Relaxed structures: P63/mmc Ta3AlC2(0001) on P6/mmm TiB2(0001)

1 cell of Ta3AlC2(0001) on 1 of TiB2(0001), with [2-1-10] along [11-20]; the film is strained by −1.8% and −1.8% in the plane and +1.6% along its normal. The learned potential PET-MAD placed the film on the substrate, for up to three pairs of terminations. DFT then relaxed up to 6 Å on each side of the interface, with the rest of the substrate held and the rest of the film rigid, and the same atoms of each slab alone.

The interface (2 Al, 8 B, 4 C, 6 Ta and 4 Ti atoms), relaxed in r2SCAN+rVV10:
24
Lattice="3.0264 0 0 -1.5132 2.621 0 0 0 43.2" pbc="T T F"
Ti 3.024 0 6.577
B 1.511 0.873 8.149
B -0.002 1.746 8.149
Ti 3.026 0 9.777
B 1.513 0.874 11.371
B 0 1.747 11.371
Ti 0 0 12.981
B 1.514 0.874 14.573
B 0.001 1.747 14.58
Ti 0.001 0 16.191
B 1.514 0.873 17.77
B 0.001 1.747 17.764
Ta -1.51 2.62 19.463
C 0.005 1.745 20.818
Ta 1.515 0.873 22.159
C -1.51 2.62 23.456
Ta 0.006 1.745 24.715
Al 1.519 0.871 26.96
Ta 0.006 1.746 29.205
C -1.508 2.619 30.505
Ta 1.519 0.872 31.826
C 0.004 1.745 33.151
Ta -1.511 2.619 34.43
Al 1.517 0.864 36.648

The strained slab of P63/mmc Ta3AlC2(0001) alone (2 Al, 4 C and 6 Ta atoms), relaxed in r2SCAN+rVV10:
12
Lattice="3.0264 0 0 -1.5132 2.621 0 0 0 30.24" pbc="T T F"
Ta 3.011 0.011 6.58
C -0.007 1.753 7.818
Ta 1.504 0.881 9.134
C 3.019 0.006 10.475
Ta 0.001 1.749 11.767
Al 1.514 0.875 14.012
Ta 0.001 1.75 16.256
C 0.001 0.002 17.556
Ta 1.514 0.876 18.878
C 0 1.749 20.203
Ta 3.025 0.002 21.482
Al 1.512 0.868 23.7
